Relaxed structures from a DFT study of C6H6 adsorbed on Rh(111)

They can include metastable forms and reference structures, such as a clean host or a free molecule. Learned potentials proposed many of the starting structures, and made any amorphous part.

A slab (C6H6Rh64), relaxed in rev-vdW-DF2 with the first 32 atoms held:
76
Lattice="10.7803 0 0 -5.3901 9.336 0 0 0 25" pbc="T T F"
Rh 0 1.556 6
Rh 2.695 1.556 6
Rh 5.39 1.556 6
Rh 8.085 1.556 6
Rh -1.347 3.89 6
Rh 1.347 3.89 6
Rh 4.043 3.89 6
Rh 6.738 3.89 6
Rh -2.695 6.224 6
Rh 0 6.224 6
Rh 2.695 6.224 6
Rh 5.39 6.224 6
Rh -4.043 8.558 6
Rh -1.348 8.558 6
Rh 1.348 8.558 6
Rh 4.043 8.558 6
Rh 1.347 0.778 8.2
Rh 4.043 0.778 8.2
Rh 6.738 0.778 8.2
Rh 9.433 0.778 8.2
Rh 0 3.112 8.2
Rh 2.695 3.112 8.2
Rh 5.39 3.112 8.2
Rh 8.085 3.112 8.2
Rh -1.347 5.446 8.2
Rh 1.347 5.446 8.2
Rh 4.043 5.446 8.2
Rh 6.738 5.446 8.2
Rh -2.695 7.78 8.2
Rh 0 7.78 8.2
Rh 2.695 7.78 8.2
Rh 5.39 7.78 8.2
Rh -1.35 2.336 10.366
Rh 1.341 2.332 10.357
Rh 4.043 2.334 10.353
Rh 6.742 2.34 10.364
Rh -2.705 4.691 10.375
Rh -0.011 4.674 10.361
Rh 2.693 4.675 10.357
Rh 5.388 4.683 10.372
Rh -1.372 7 10.375
Rh 1.345 7.003 10.366
Rh 4.052 7.01 10.384
Rh 6.726 7.009 10.393
Rh -2.709 9.331 10.372
Rh -0.003 9.33 10.364
Rh 2.712 9.326 10.377
Rh 5.388 9.324 10.384
Rh -0.016 1.607 12.518
Rh 2.706 1.587 12.513
Rh 5.394 1.554 12.527
Rh 8.085 1.555 12.529
Rh -1.356 3.903 12.53
Rh 1.34 3.894 12.527
Rh 4.021 3.865 12.513
Rh 6.734 3.851 12.513
Rh -0.016 6.225 12.53
Rh 2.643 6.213 12.518
Rh -1.316 8.581 12.513
Rh 1.348 8.558 12.529
Rh 5.346 6.16 12.645
Rh -4.009 8.628 12.645
Rh 4.049 8.554 12.645
Rh -2.713 6.234 12.651
C 6.075 5.953 14.697
C -3.415 6.639 14.665
C 4.834 6.67 14.701
C -3.465 8.099 14.697
C 4.787 8.129 14.662
C -4.705 8.816 14.701
H 0.69 0.522 15.035
H 6.068 4.91 15.028
H 3.934 6.145 15.035
H -2.565 8.625 15.027
H -2.587 6.16 15.203
H 3.95 8.613 15.183

A slab (C6H6Rh64), relaxed in rev-vdW-DF2 with the first 32 atoms held:
76
Lattice="10.7803 0 0 -5.3901 9.336 0 0 0 25" pbc="T T F"
Rh 0 1.556 6
Rh 2.695 1.556 6
Rh 5.39 1.556 6
Rh 8.085 1.556 6
Rh -1.347 3.89 6
Rh 1.347 3.89 6
Rh 4.043 3.89 6
Rh 6.738 3.89 6
Rh -2.695 6.224 6
Rh 0 6.224 6
Rh 2.695 6.224 6
Rh 5.39 6.224 6
Rh -4.043 8.558 6
Rh -1.348 8.558 6
Rh 1.348 8.558 6
Rh 4.043 8.558 6
Rh 1.347 0.778 8.2
Rh 4.043 0.778 8.2
Rh 6.738 0.778 8.2
Rh 9.433 0.778 8.2
Rh 0 3.112 8.2
Rh 2.695 3.112 8.2
Rh 5.39 3.112 8.2
Rh 8.085 3.112 8.2
Rh -1.347 5.446 8.2
Rh 1.347 5.446 8.2
Rh 4.043 5.446 8.2
Rh 6.738 5.446 8.2
Rh -2.695 7.78 8.2
Rh 0 7.78 8.2
Rh 2.695 7.78 8.2
Rh 5.39 7.78 8.2
Rh -1.346 2.336 10.361
Rh 1.344 2.329 10.354
Rh 4.045 2.332 10.356
Rh 6.744 2.339 10.363
Rh -2.7 4.69 10.376
Rh -0.007 4.673 10.358
Rh 2.697 4.674 10.354
Rh 5.393 4.681 10.372
Rh -1.37 7.002 10.379
Rh 1.346 7.003 10.361
Rh 4.052 7.01 10.384
Rh 6.732 7.006 10.389
Rh -2.705 9.329 10.38
Rh -0.003 9.331 10.37
Rh 2.707 9.329 10.379
Rh 5.39 9.323 10.387
Rh -0.009 1.605 12.514
Rh 2.675 1.599 12.54
Rh 5.42 1.573 12.547
Rh 8.09 1.557 12.53
Rh -1.342 3.893 12.527
Rh 1.343 3.896 12.525
Rh 4.02 3.882 12.511
Rh 6.74 3.856 12.515
Rh -0.001 6.218 12.526
Rh 2.648 6.205 12.512
Rh 1.359 8.549 12.534
Rh -1.309 8.55 12.542
Rh -2.689 6.217 12.648
Rh 5.373 6.158 12.646
Rh -4.011 8.599 12.644
Rh 3.991 8.587 12.681
H 4.055 0.832 13.507
C 5.006 7.981 14.272
C 6.186 5.86 14.749
C -3.312 6.557 14.703
C 4.949 6.577 14.661
C -4.587 8.728 14.666
C -3.353 8.012 14.764
H 0.721 0.428 15.007
H 4.009 6.131 15
H 6.177 4.824 15.101
H -2.462 8.534 15.123
H -2.465 6.067 15.199
